Relaxed structures: I-42d CuAlSe2(103) on P63/mmc K3P(10-10)

2 cells of CuAlSe2(103) on 2 of K3P(10-10), with [010] along [1-210]; the film is strained by +1.2% and −0.5% in the plane and −0.4% along its normal. The learned potential PET-MAD placed the film on the substrate, for up to three pairs of terminations. DFT then relaxed up to 6 Å on each side of the interface, with the rest of the substrate held and the rest of the film rigid, and the same atoms of each slab alone.

The interface (32 Al, 32 Cu, 60 K, 20 P and 64 Se atoms), relaxed in r2SCAN+rVV10:
208
Lattice="5.6418 0 0 0 19.934 0 0 0 64" pbc="T T F"
K 2.826 7.478 7.257
K 2.826 17.445 7.257
K 5.64 0.736 8.784
K 5.637 4.244 8.776
K 5.64 10.703 8.784
K 5.637 14.211 8.776
P 5.631 7.471 9.027
P 5.631 17.438 9.027
P 2.815 2.488 10.405
P 2.815 12.455 10.405
K 2.814 5.769 10.576
K 2.818 9.175 10.583
K 2.814 15.737 10.576
K 2.818 19.142 10.583
K 5.638 2.49 12.076
K 5.638 12.457 12.076
K 0 7.466 12.24
K 0 17.433 12.24
K 2.821 0.808 13.81
K 2.821 4.175 13.81
P 2.821 7.475 13.81
K 2.821 10.775 13.81
K 2.821 14.142 13.81
P 2.821 17.442 13.81
P 0 2.492 15.439
K 0 5.792 15.439
K 0 9.159 15.439
P 0 12.459 15.439
K 0 15.759 15.439
K 0 19.126 15.439
K 2.821 2.492 17.067
K 2.821 7.475 17.067
K 2.821 12.459 17.067
K 2.821 17.442 17.067
K 0 0.808 18.696
K 0 4.175 18.696
P 0 7.475 18.696
K 0 10.775 18.696
K 0 14.142 18.696
P 0 17.442 18.696
P 2.821 2.492 20.325
K 2.821 5.792 20.325
K 2.821 9.159 20.325
P 2.821 12.459 20.325
K 2.821 15.759 20.325
K 2.821 19.126 20.325
K 0 2.492 21.953
K 0 7.475 21.953
K 0 12.459 21.953
K 0 17.442 21.953
K 2.821 0.808 23.582
K 2.821 4.175 23.582
P 2.821 7.475 23.582
K 2.821 10.775 23.582
K 2.821 14.142 23.582
P 2.821 17.442 23.582
P 0 2.492 25.211
K 0 5.792 25.211
K 0 9.159 25.211
P 0 12.459 25.211
K 0 15.759 25.211
K 0 19.126 25.211
K 2.958 2.585 26.794
K 2.891 7.578 26.938
K 2.651 12.633 26.872
K 2.745 17.657 26.914
P 5.497 17.366 28.293
P 0.133 7.409 28.351
K 5.168 10.671 28.637
K 0.481 0.686 28.722
K 0.343 4.132 28.787
K 5.262 14.144 28.802
P 3.332 2.455 29.848
P 2.3 12.54 30.014
K 2.215 16.067 30.23
K 3.368 6.044 30.314
K 1.516 9.376 31.032
K 4.136 19.266 31.033
K 4.677 12.339 32.336
Se 4.249 8.618 32.434
K 1.71 2.22 32.521
Se 1.334 18.571 32.457
Se 1.593 14.646 33.136
Se 4.409 4.721 33.203
Al 4.883 6.98 33.937
Al 1.955 16.922 33.976
Se 1.572 10.976 34.348
Se 4.371 1.025 34.367
Cu 3.141 8.928 34.547
Cu 0.238 18.881 34.584
Se 1.406 7.137 35.041
Al 2.161 13.228 35.032
Se 4.175 17.08 35.025
Al 4.96 3.268 35.095
Cu 3.252 5.327 35.277
Cu 0.444 15.278 35.255
Se 1.675 3.412 35.816
Se 4.508 13.372 35.785
Al 2.907 1.358 36.232
Al 0.109 11.328 36.206
Se 4.274 9.476 36.637
Se 1.443 19.434 36.638
Al 0.107 7.61 36.996
Al 2.919 17.559 36.998
Se 4.308 5.729 37.422
Se 1.477 15.683 37.428
Cu 2.831 13.665 37.538
Cu 0.009 3.706 37.58
Se 4.26 1.812 38.184
Se 1.438 11.781 38.178
Cu 2.843 9.891 38.548
Cu 0.022 19.858 38.548
Se 1.436 7.962 38.923
Se 4.257 17.93 38.923
Al 2.848 6.062 39.308
Al 0.027 16.029 39.308
Se 1.452 4.152 39.696
Se 4.273 14.119 39.696
Al 2.849 2.238 40.073
Al 0.028 12.206 40.073
Se 1.437 0.338 40.46
Se 4.258 10.305 40.46
Cu 0.028 8.381 40.841
Cu 2.849 18.348 40.841
Se 4.242 6.47 41.217
Se 1.421 16.437 41.217
Cu 0.022 4.559 41.601
Cu 2.843 14.527 41.601
Se 4.257 2.631 41.976
Se 1.436 12.598 41.976
Al 0.027 0.73 42.361
Al 2.848 10.697 42.361
Se 1.452 8.787 42.749
Se 4.273 18.754 42.749
Al 2.849 6.874 43.126
Al 0.028 16.841 43.126
Se 1.437 4.973 43.513
Se 4.258 14.94 43.513
Cu 2.849 3.049 43.894
Cu 0.028 13.016 43.894
Se 1.421 1.138 44.27
Se 4.242 11.105 44.27
Cu 0.022 9.195 44.653
Cu 2.843 19.162 44.653
Se 4.257 7.266 45.029
Se 1.436 17.233 45.029
Al 0.027 5.365 45.413
Al 2.848 15.333 45.413
Se 4.273 3.455 45.802
Se 1.452 13.422 45.802
Al 0.028 1.542 46.179
Al 2.849 11.509 46.179
Se 1.437 9.608 46.566
Se 4.258 19.575 46.566
Cu 2.849 7.684 46.946
Cu 0.028 17.651 46.946
Se 1.421 5.774 47.322
Se 4.242 15.741 47.322
Cu 2.843 3.863 47.706
Cu 0.022 13.83 47.706
Se 1.436 1.934 48.082
Se 4.257 11.901 48.082
Al 2.848 0.034 48.466
Al 0.027 10.001 48.466
Se 4.273 8.091 48.855
Se 1.452 18.058 48.855
Al 0.028 6.177 49.232
Al 2.849 16.144 49.232
Se 4.258 4.277 49.619
Se 1.437 14.243 49.619
Cu 0.028 2.352 49.999
Cu 2.849 12.319 49.999
Se 4.242 0.442 50.375
Se 1.421 10.409 50.375
Cu 2.843 8.498 50.759
Cu 0.022 18.465 50.759
Se 1.436 6.569 51.134
Se 4.257 16.536 51.134
Al 2.848 4.669 51.519
Al 0.027 14.636 51.519
Se 1.443 2.767 51.915
Se 4.264 12.734 51.915
Al 2.887 0.865 52.315
Al 0.066 10.832 52.315
Se 4.253 8.947 52.649
Se 1.432 18.914 52.649
Cu 5.613 7.005 53.074
Cu 2.792 16.972 53.074
Se 4.241 5.019 53.447
Se 1.42 14.986 53.447
Cu 0.365 3.245 54.029
Cu 3.186 13.212 54.029
Se 4.308 1.304 54.185
Se 1.488 11.271 54.185
Al 2.938 9.359 54.647
Al 0.117 19.326 54.647
Al 2.327 5.091 54.854
Se 1.557 7.341 54.878
Al 5.148 15.058 54.854
Se 4.378 17.308 54.878
Cu 2.381 1.411 55.589
Cu 5.202 11.379 55.589
Cu 5.462 8.413 55.847
Cu 2.641 18.38 55.847
Se 1.367 3.514 56.161
Se 4.187 13.481 56.161
Se 3.912 9.746 56.735
Se 1.091 19.713 56.735

The strained slab of I-42d CuAlSe2(103) alone (32 Al, 32 Cu and 64 Se atoms), relaxed in r2SCAN+rVV10:
128
Lattice="5.6418 0 0 0 19.934 0 0 0 38.4" pbc="T T F"
Se 1.319 18.635 7.05
Se 4.139 8.668 7.05
Se 4.265 4.825 7.96
Se 1.444 14.792 7.96
Al 5.072 7.06 8.282
Al 2.251 17.027 8.282
Se 4.311 1.025 8.952
Se 1.49 10.992 8.952
Al 5.246 3.136 9.247
Cu 3.179 8.953 9.151
Al 2.425 13.103 9.247
Cu 0.359 18.92 9.15
Se 1.388 7.194 9.679
Se 4.209 17.161 9.679
Cu 2.98 5.324 9.941
Cu 0.16 15.291 9.941
Se 1.576 3.383 10.493
Se 4.397 13.35 10.493
Al 2.866 1.327 10.807
Al 0.046 11.294 10.807
Se 4.237 9.447 11.26
Se 1.416 19.413 11.26
Al 0.053 7.567 11.616
Al 2.874 17.534 11.616
Se 4.251 5.675 11.998
Se 1.43 15.642 11.998
Cu 0.031 3.724 12.304
Cu 2.851 13.691 12.304
Se 4.219 1.832 12.755
Se 1.398 11.799 12.755
Cu 2.826 9.899 13.149
Cu 0.005 19.866 13.149
Se 1.419 7.97 13.524
Se 4.24 17.937 13.524
Al 2.831 6.07 13.909
Al 0.01 16.037 13.909
Se 1.435 4.16 14.297
Se 4.256 14.127 14.297
Al 2.832 2.246 14.674
Al 0.011 12.213 14.674
Se 1.42 0.345 15.061
Se 4.241 10.312 15.061
Cu 0.011 8.388 15.441
Cu 2.832 18.355 15.441
Se 4.225 6.478 15.818
Se 1.404 16.445 15.818
Cu 0.005 4.567 16.201
Cu 2.826 14.534 16.201
Se 4.24 2.638 16.577
Se 1.419 12.605 16.577
Al 0.01 0.738 16.961
Al 2.831 10.705 16.961
Se 1.435 8.795 17.35
Se 4.256 18.762 17.35
Al 2.832 6.881 17.727
Al 0.011 16.848 17.727
Se 1.42 4.981 18.114
Se 4.241 14.948 18.114
Cu 2.832 3.057 18.494
Cu 0.011 13.024 18.494
Se 1.404 1.146 18.87
Se 4.225 11.113 18.87
Cu 0.005 9.202 19.254
Cu 2.826 19.169 19.254
Se 4.24 7.274 19.63
Se 1.419 17.241 19.63
Al 0.01 5.373 20.014
Al 2.831 15.34 20.014
Se 4.256 3.463 20.403
Se 1.435 13.43 20.403
Al 0.011 1.55 20.78
Al 2.832 11.517 20.78
Se 1.42 9.616 21.167
Se 4.241 19.583 21.167
Cu 2.832 7.692 21.547
Cu 0.011 17.659 21.547
Se 1.404 5.781 21.923
Se 4.225 15.748 21.923
Cu 2.826 3.871 22.307
Cu 0.005 13.838 22.307
Se 1.419 1.942 22.682
Se 4.24 11.909 22.682
Al 2.831 0.041 23.067
Al 0.01 10.008 23.067
Se 4.256 8.098 23.456
Se 1.435 18.065 23.456
Al 0.011 6.185 23.832
Al 2.832 16.152 23.832
Se 4.241 4.284 24.219
Se 1.42 14.251 24.219
Cu 0.011 2.36 24.6
Cu 2.832 12.327 24.6
Se 4.225 0.45 24.976
Se 1.404 10.417 24.976
Cu 2.826 8.506 25.36
Cu 0.005 18.473 25.36
Se 1.419 6.577 25.735
Se 4.24 16.544 25.735
Al 2.831 4.677 26.12
Al 0.01 14.644 26.12
Se 1.426 2.775 26.516
Se 4.247 12.742 26.516
Al 2.87 0.872 26.915
Al 0.049 10.839 26.915
Se 4.236 8.954 27.25
Se 1.415 18.921 27.25
Cu 5.596 7.013 27.675
Cu 2.775 16.98 27.675
Se 4.224 5.027 28.048
Se 1.403 14.994 28.048
Cu 0.348 3.253 28.63
Cu 3.169 13.22 28.63
Se 4.291 1.311 28.786
Se 1.47 11.278 28.786
Al 2.92 9.367 29.247
Al 0.099 19.334 29.247
Al 2.31 5.099 29.454
Se 1.54 7.348 29.479
Al 5.131 15.066 29.454
Se 4.361 17.316 29.479
Cu 2.364 1.419 30.19
Cu 5.185 11.386 30.19
Cu 5.444 8.421 30.448
Cu 2.624 18.388 30.448
Se 1.349 3.522 30.762
Se 4.17 13.489 30.762
Se 3.894 9.754 31.335
Se 1.073 19.721 31.335

The interface (32 Al, 32 Cu, 60 K, 20 P and 64 Se atoms), relaxed in r2SCAN+rVV10:
208
Lattice="5.6418 0 0 0 19.934 0 0 0 64" pbc="T T F"
K 2.826 7.478 7.161
K 2.826 17.445 7.161
K 5.64 0.736 8.689
K 5.637 4.244 8.68
K 5.64 10.703 8.689
K 5.637 14.211 8.68
P 5.631 7.471 8.931
P 5.631 17.438 8.931
P 2.815 2.488 10.31
P 2.815 12.455 10.31
K 2.814 5.769 10.48
K 2.818 9.175 10.487
K 2.814 15.737 10.48
K 2.818 19.142 10.487
K 5.638 2.49 11.98
K 5.638 12.457 11.98
K 0 7.466 12.145
K 0 17.433 12.145
K 2.821 0.808 13.715
K 2.821 4.175 13.715
P 2.821 7.475 13.715
K 2.821 10.775 13.715
K 2.821 14.142 13.715
P 2.821 17.442 13.715
P 0 2.492 15.343
K 0 5.792 15.343
K 0 9.159 15.343
P 0 12.459 15.343
K 0 15.759 15.343
K 0 19.126 15.343
K 2.821 2.492 16.972
K 2.821 7.475 16.972
K 2.821 12.459 16.972
K 2.821 17.442 16.972
K 0 0.808 18.601
K 0 4.175 18.601
P 0 7.475 18.601
K 0 10.775 18.601
K 0 14.142 18.601
P 0 17.442 18.601
P 2.821 2.492 20.229
K 2.821 5.792 20.229
K 2.821 9.159 20.229
P 2.821 12.459 20.229
K 2.821 15.759 20.229
K 2.821 19.126 20.229
K 0 2.492 21.858
K 0 7.475 21.858
K 0 12.459 21.858
K 0 17.442 21.858
K 2.821 0.808 23.487
K 2.821 4.175 23.487
P 2.821 7.475 23.487
K 2.821 10.775 23.487
K 2.821 14.142 23.487
P 2.821 17.442 23.487
P 0 2.492 25.115
K 0 5.792 25.115
K 0 9.159 25.115
P 0 12.459 25.115
K 0 15.759 25.115
K 0 19.126 25.115
K 2.682 2.552 26.692
K 2.945 12.506 26.666
K 2.777 7.595 26.892
K 2.855 17.527 26.902
P 5.554 7.329 28.304
P 0.071 17.3 28.314
K 5.182 0.659 28.512
K 5.326 4.056 28.539
K 0.441 10.618 28.581
K 0.305 14.013 28.576
P 3.26 12.287 29.708
P 2.364 2.341 29.768
K 2.208 5.778 30.249
K 3.424 15.765 30.309
K 3.973 9.183 30.773
K 1.568 19.17 30.767
K 4.484 2.398 32.225
K 1.609 12.373 32.371
Se 1.268 8.35 32.6
Se 4.199 18.34 32.616
Se 1.45 4.48 33.2
Se 4.323 14.449 33.213
Cu 5.247 16.541 33.809
Cu 2.324 6.582 33.86
Se 1.66 0.73 33.964
Se 4.452 10.679 33.987
Cu 2.655 9.16 34.348
Cu 5.578 19.082 34.418
Al 0.12 8.763 34.636
Al 2.982 18.76 34.616
Al 1.93 3.007 34.989
Al 4.745 12.961 35.01
Se 4.344 6.861 35.158
Se 1.575 16.839 35.161
Cu 0.4 4.99 35.339
Cu 3.224 14.929 35.343
Se 4.274 3.134 35.806
Se 1.452 13.097 35.818
Cu 0.297 1.336 36.023
Cu 3.096 11.288 36.036
Se 1.522 9.291 36.619
Se 4.357 19.266 36.618
Al 2.913 7.348 37.042
Al 0.109 17.321 37.029
Se 4.344 15.434 37.448
Se 1.514 5.457 37.453
Al 2.94 3.507 37.767
Al 0.115 13.48 37.776
Se 1.501 1.609 38.192
Se 4.322 11.576 38.192
Cu 0.092 9.652 38.572
Cu 2.913 19.619 38.572
Se 4.306 7.741 38.949
Se 1.485 17.708 38.949
Cu 0.086 5.83 39.332
Cu 2.907 15.797 39.332
Se 4.321 3.902 39.708
Se 1.5 13.869 39.708
Al 0.091 2.001 40.092
Al 2.912 11.968 40.092
Se 4.337 0.091 40.481
Se 1.516 10.058 40.481
Al 2.913 8.145 40.858
Al 0.092 18.112 40.858
Se 1.501 6.244 41.245
Se 4.322 16.211 41.245
Cu 2.913 4.32 41.625
Cu 0.092 14.287 41.625
Se 1.485 2.409 42.001
Se 4.306 12.377 42.001
Cu 2.907 0.499 42.385
Cu 0.086 10.466 42.385
Se 4.321 8.537 42.76
Se 1.5 18.504 42.76
Al 0.091 6.637 43.145
Al 2.912 16.604 43.145
Se 4.337 4.726 43.534
Se 1.516 14.693 43.534
Al 0.092 2.813 43.91
Al 2.913 12.78 43.91
Se 4.322 0.912 44.297
Se 1.501 10.879 44.297
Cu 2.913 8.955 44.678
Cu 0.092 18.922 44.678
Se 1.485 7.045 45.054
Se 4.306 17.012 45.054
Cu 2.907 5.134 45.438
Cu 0.086 15.101 45.438
Se 1.5 3.205 45.813
Se 4.321 13.172 45.813
Al 2.912 1.305 46.198
Al 0.091 11.272 46.198
Se 4.337 9.362 46.586
Se 1.516 19.329 46.586
Al 0.092 7.448 46.963
Al 2.913 17.415 46.963
Se 4.322 5.547 47.35
Se 1.501 15.514 47.35
Cu 0.092 3.623 47.731
Cu 2.913 13.59 47.731
Se 4.306 1.713 48.107
Se 1.485 11.68 48.107
Cu 2.907 9.769 48.491
Cu 0.086 19.736 48.491
Se 1.5 7.84 48.866
Se 4.321 17.807 48.866
Al 2.912 5.94 49.251
Al 0.091 15.907 49.251
Se 1.516 4.03 49.639
Se 4.337 13.997 49.639
Al 2.913 2.116 50.016
Al 0.092 12.083 50.016
Se 1.501 0.216 50.403
Se 4.322 10.183 50.403
Cu 0.092 8.259 50.784
Cu 2.913 18.226 50.784
Se 4.306 6.348 51.16
Se 1.485 16.315 51.16
Cu 0.09 4.462 51.648
Cu 2.911 14.429 51.648
Se 4.338 2.497 51.921
Se 1.517 12.464 51.921
Al 0.135 0.608 52.305
Al 2.956 10.575 52.305
Se 1.504 8.697 52.674
Se 4.324 18.664 52.674
Al 2.949 6.841 53.113
Al 0.128 16.808 53.113
Se 1.665 4.789 53.43
Se 4.486 14.756 53.43
Cu 3.094 2.849 53.977
Cu 0.273 12.816 53.977
Se 1.472 0.999 54.234
Se 4.293 10.966 54.234
Al 5.344 5.055 54.68
Al 2.523 15.022 54.68
Cu 0.448 9.247 54.776
Cu 3.269 19.214 54.776
Se 4.392 7.154 54.956
Se 1.571 17.121 54.956
Al 5.177 1.147 55.655
Al 2.356 11.114 55.655
Se 4.349 3.372 55.967
Se 1.528 13.339 55.967
Se 1.439 9.479 56.862
Se 4.26 19.447 56.862

The strained slab of I-42d CuAlSe2(103) alone (32 Al, 32 Cu and 64 Se atoms), relaxed in r2SCAN+rVV10:
128
Lattice="5.6418 0 0 0 19.934 0 0 0 38.4" pbc="T T F"
Se 1.192 8.397 7.03
Se 4.015 18.364 7.032
Se 1.371 4.638 7.584
Se 4.191 14.604 7.583
Cu 2.636 9.826 7.958
Cu 5.455 19.797 7.962
Cu 2.412 6.704 8.176
Cu 5.232 16.669 8.176
Se 1.647 0.844 8.82
Se 4.466 10.81 8.822
Al 2.35 3.112 8.942
Al 5.17 13.078 8.941
Al 0.195 8.788 9.096
Al 3.015 18.755 9.096
Se 4.36 6.898 9.555
Se 1.538 16.865 9.555
Cu 0.435 4.987 9.734
Cu 3.256 14.955 9.733
Se 4.301 3.18 10.297
Se 1.48 13.148 10.297
Cu 0.059 1.169 10.612
Cu 2.88 11.138 10.615
Se 1.487 9.231 11.101
Se 4.307 19.198 11.101
Al 2.94 7.346 11.427
Al 0.119 17.313 11.428
Se 1.503 5.442 11.848
Se 4.324 15.409 11.848
Al 2.924 3.544 12.239
Al 0.103 13.511 12.239
Se 1.487 1.654 12.608
Se 4.308 11.621 12.608
Cu 0.078 9.697 12.988
Cu 2.899 19.664 12.988
Se 4.292 7.786 13.364
Se 1.471 17.753 13.364
Cu 0.072 5.876 13.748
Cu 2.893 15.843 13.748
Se 4.307 3.947 14.123
Se 1.486 13.914 14.123
Al 0.077 2.046 14.508
Al 2.898 12.013 14.508
Se 4.323 0.136 14.897
Se 1.502 10.103 14.897
Al 2.899 8.19 15.274
Al 0.078 18.157 15.274
Se 1.487 6.289 15.661
Se 4.308 16.256 15.661
Cu 2.899 4.365 16.041
Cu 0.078 14.332 16.041
Se 1.471 2.455 16.417
Se 4.292 12.422 16.417
Cu 2.893 0.544 16.801
Cu 0.072 10.511 16.801
Se 4.307 8.582 17.176
Se 1.486 18.549 17.176
Al 0.077 6.682 17.561
Al 2.898 16.649 17.561
Se 4.323 4.772 17.95
Se 1.502 14.739 17.95
Al 0.078 2.858 18.326
Al 2.899 12.825 18.326
Se 4.308 0.957 18.713
Se 1.487 10.924 18.713
Cu 2.899 9 19.094
Cu 0.078 18.967 19.094
Se 1.471 7.09 19.47
Se 4.292 17.057 19.47
Cu 2.893 5.179 19.854
Cu 0.072 15.146 19.854
Se 1.486 3.25 20.229
Se 4.307 13.217 20.229
Al 2.898 1.35 20.614
Al 0.077 11.317 20.614
Se 4.323 9.407 21.003
Se 1.502 19.374 21.003
Al 0.078 7.493 21.379
Al 2.899 17.46 21.379
Se 4.308 5.593 21.766
Se 1.487 15.56 21.766
Cu 0.078 3.669 22.147
Cu 2.899 13.636 22.147
Se 4.292 1.758 22.523
Se 1.471 11.725 22.523
Cu 2.893 9.814 22.907
Cu 0.072 19.781 22.907
Se 1.486 7.885 23.282
Se 4.307 17.852 23.282
Al 2.898 5.985 23.667
Al 0.077 15.952 23.667
Se 1.502 4.075 24.055
Se 4.323 14.042 24.055
Al 2.899 2.162 24.432
Al 0.078 12.128 24.432
Se 1.487 0.261 24.819
Se 4.308 10.228 24.819
Cu 0.078 8.304 25.2
Cu 2.899 18.271 25.2
Se 4.292 6.393 25.576
Se 1.471 16.36 25.576
Cu 0.076 4.507 26.064
Cu 2.897 14.474 26.064
Se 4.324 2.542 26.337
Se 1.503 12.509 26.337
Al 0.121 0.653 26.721
Al 2.942 10.62 26.721
Se 1.49 8.742 27.09
Se 4.311 18.709 27.09
Al 2.935 6.886 27.529
Al 0.114 16.853 27.529
Se 1.651 4.834 27.846
Se 4.472 14.801 27.846
Cu 3.08 2.894 28.393
Cu 0.259 12.861 28.393
Se 1.459 1.044 28.65
Se 4.279 11.011 28.65
Al 5.33 5.101 29.096
Al 2.509 15.067 29.096
Cu 0.434 9.292 29.192
Cu 3.255 19.259 29.192
Se 4.378 7.199 29.372
Se 1.557 17.166 29.372
Al 5.163 1.192 30.071
Al 2.342 11.159 30.071
Se 4.335 3.417 30.383
Se 1.515 13.384 30.383
Se 1.425 9.525 31.278
Se 4.246 19.492 31.278
